La2Ga2In2O (I4/mmm)

This crystal was modelled from La2Sc2In2O (I4/mmm; itself a constructed crystal) by replacing Sc by Ga.

Our DFT code relaxed the cell in PBEsol, with our DFT code's soft PAW datasets, plane waves to 420 eV, Gaussian smearing of 0.1 eV. A copy was also relaxed with the hybrid HSE06 (our DFT code), the machine-learned potential SevenNet-l3i5 and r2SCAN (VASP).

Computing times, on virtual CPUs of a shared AMD EPYC server
Method | k-points | One run
PBEsol (our DFT code) | 9×9×9 | 61 s on 1 CPU
r2SCAN (VASP) | 9×9×9 | not given
HSEsol (our DFT code) | 7×7×7 | 2 min on 12 CPUs
HSE06 (our DFT code) | 7×7×7 | 2.6 min on 12 CPUs
SevenNet-l3i5 | n/a | under 1 s on 1 CPU
One run is the wall time to compute the 7-atom cell from scratch, at fixed geometry with those k-points, plus any analysis of its bands, orbitals and charges, which differs between methods.

A machine-learned potential finds that this structure, once disturbed, distorts and gains at least 8 meV per atom. HSE06 tends to make a metal's bands too wide and its moments too large, so a GGA is often nearer to measurement. The density of states is a broadened average over interpolated bands, and can be 20% or more from the value at the Fermi level itself. A review of the runs doubts the density of states, as the average over energy may be far from the value at the Fermi level itself, and can even change the other way.

The crystal is tetragonal (I4/mmm). Its primitive cell in POSCAR format:
La2Ga2In2O
1.0
0 -4.6615 0
-4.6615 0 0
2.3308 -2.3308 -7.6212
O Ga In La
1 2 2 2
Direct
0 0 0
0.5 0 0
0 0.5 0
0.3807 0.6193 0.2385
0.6193 0.3807 0.7615
0.1515 0.8485 0.6971
0.8485 0.1515 0.3029

Formation energy (eV/atom): PBEsol gives −0.849, HSE06 gives −0.884, SevenNet-l3i5 gives −0.944, r2SCAN gives −0.943
Volume per atom (Å³): PBEsol gives 23.66, HSE06 gives 24.58, SevenNet-l3i5 gives 24.49, r2SCAN gives 24.86
Bulk modulus (GPa): SevenNet-l3i5 gives 45
Density of states at E_F (states/eV per atom): PBEsol gives 0.64, HSE06 gives 0.47, r2SCAN gives 0.57

It has no band gap in PBEsol. It has none in HSEsol or HSE06 either.

At 0 K, SevenNet-l3i5 finds it unstable, with imaginary vibration at the zone centre (down to 312i cm⁻¹).